Relaxed point defects in Er8WMo7O24 (P1)

Each is one defect in a periodic cell, named by the atoms that it adds and removes. Nearby atoms may have rearranged, and its site needn't be the most stable one. Unless it was free, the lattice is the bulk crystal's, which may come from another functional.

One Mo vacancy (Er32Mo27O96W4), relaxed in r2SCAN+U:
159
Lattice="10.7804 0.0133 7.8036 10.8073 0.0116 -7.8031 10.8341 11.546 -15.6052" pbc="T T T"
O 20.666 10.433 -20.298
O 18.07 9.703 -19.112
O 23.228 9.902 -18.848
Er 16.385 11.163 -17.674
O 20.864 9.087 -17.563
Er 27.092 11.168 -17.603
Er 18.827 8.26 -17.527
Er 21.736 11.168 -17.459
O 17.813 9.857 -16.323
O 17.163 6.918 -16.224
O 23.443 9.657 -15.975
Mo 18.904 11.54 -15.696
Mo 29.66 11.533 -15.707
Mo 16.214 8.671 -15.609
Mo 21.607 8.671 -15.588
W 13.567 11.476 -15.602
W 24.334 11.544 -15.562
O 19.721 7.784 -15.26
O 20.686 10.525 -15.22
O 26.032 10.446 -14.99
O 15.212 10.476 -15.027
O 14.615 7.494 -14.888
O 18.138 11.13 -13.759
O 16.96 8.266 -13.652
Er 13.605 9.028 -13.652
Er 24.427 9.067 -13.669
O 28.971 11.136 -13.736
O 12.769 11.205 -13.726
Er 16.115 6.15 -13.571
O 11.574 8.254 -13.645
O 22.381 8.29 -13.632
Er 18.997 9.032 -13.59
O 23.565 11.182 -13.597
O 20.01 7.455 -12.382
O 20.622 10.445 -12.336
O 15.178 4.693 -12.173
O 15.117 10.422 -12.246
O 14.363 7.643 -12.07
O 25.2 7.698 -12.061
O 26.081 10.532 -12.134
Mo 18.895 11.55 -11.811
Mo 18.925 5.738 -11.735
Mo 10.816 8.662 -11.698
Mo 16.179 8.659 -11.704
Mo 21.616 8.672 -11.704
Mo 27.043 8.687 -11.7
Mo 13.438 5.784 -11.591
O 18.013 9.663 -11.335
O 17.181 6.845 -11.244
O 22.614 6.908 -11.065
O 12.447 4.002 -11.008
O 23.216 9.898 -11.011
O 11.787 6.907 -10.933
O 15.394 3.28 -9.757
Er 16.293 5.382 -9.779
O 8.908 6.128 -9.757
O 19.686 6.169 -9.795
Er 13.371 8.282 -9.793
Er 18.793 8.263 -9.751
Er 24.223 8.299 -9.813
O 15.426 9.067 -9.751
O 20.844 9.055 -9.776
O 26.252 9.091 -9.757
O 14.272 6.206 -9.67
O 25.093 6.21 -9.654
Er 21.622 11.191 -9.739
Er 21.743 5.405 -9.648
Er 13.278 2.543 -9.531
Er 10.946 5.215 -9.351
O 17.82 9.798 -8.512
O 17.205 6.889 -8.409
O 11.889 0.912 -8.281
O 17.98 3.939 -8.229
O 22.568 6.849 -8.202
O 12.624 4.015 -8.143
O 11.78 6.833 -8.08
O 23.517 9.598 -8.139
Mo 16.196 2.888 -7.824
Mo 18.908 5.803 -7.845
Mo 8.079 5.857 -7.809
Mo 16.213 8.663 -7.801
Mo 21.627 8.686 -7.821
Mo 13.58 5.81 -7.702
Mo 24.331 5.81 -7.713
O 20.684 10.537 -7.557
O 9.026 1.754 -7.467
O 14.437 1.79 -7.387
O 20.681 4.759 -7.429
O 19.811 7.683 -7.41
O 9.81 4.839 -7.319
O 15.29 4.687 -7.204
O 14.616 7.523 -7.08
Er 10.62 0.581 -6.21
Er 8.381 3.301 -6.116
Er 13.494 3.263 -6.027
Er 18.973 3.27 -5.962
O 6.24 2.506 -5.856
O 16.942 2.499 -5.864
O 7.346 5.374 -5.862
O 18.19 5.392 -5.872
Er 10.784 6.131 -5.875
Er 21.496 6.182 -5.931
O 23.518 5.394 -5.763
Er 16.155 6.168 -5.795
O 16.992 8.27 -5.849
Er 19.039 9.037 -5.806
O 12.825 5.383 -5.74
O 11.56 2.5 -5.637
O 20.589 4.521 -4.665
O 19.961 1.747 -4.61
O 9.19 1.78 -4.625
O 20 7.452 -4.561
O 14.461 1.844 -4.524
O 9.835 4.552 -4.486
O 15.37 4.833 -4.228
Mo 8.184 0.008 -4.015
Mo 13.432 0.081 -3.9
Mo 5.417 2.893 -3.909
W 10.821 2.881 -3.873
Mo 16.199 2.9 -3.9
W 21.589 2.918 -3.928
Mo 18.971 5.722 -3.91
Mo 13.527 5.784 -3.8
O 17.013 0.952 -3.586
O 6.462 1.113 -3.432
O 17.284 6.895 -3.404
O 17.949 3.943 -3.302
O 7.051 4.042 -3.225
O 12.446 4.049 -3.194
O 11.82 1.273 -3.13
O 20.864 3.276 -2.158
O 19.561 0.417 -2.067
O 8.884 0.414 -2.041
O 10.056 3.248 -1.983
Er 16.334 5.399 -2.034
O 3.453 0.368 -1.863
O 14.216 0.405 -1.944
Er 7.952 2.48 -1.925
O 15.461 3.301 -1.941
Er 13.429 2.536 -1.83
Er 18.918 2.551 -1.781
O 6.384 1.125 -0.642
O 17.102 1.095 -0.581
O 11.732 1.058 -0.367
O 12.535 3.994 -0.414
O 17.964 3.993 -0.43
Mo 10.798 2.898 0.004
Mo 16.21 2.911 0.02
O 9.053 1.805 0.412
O 14.412 1.87 0.421
O 15.202 4.657 0.64
Er 10.664 0.399 1.85
Er 13.65 3.317 1.935
Er 5.27 0.405 2.047
Er 16.117 0.426 1.968
O 11.55 2.537 1.988
O 14.546 1.75 3.245
Mo 13.482 0.056 3.948
O 11.772 1.234 4.506
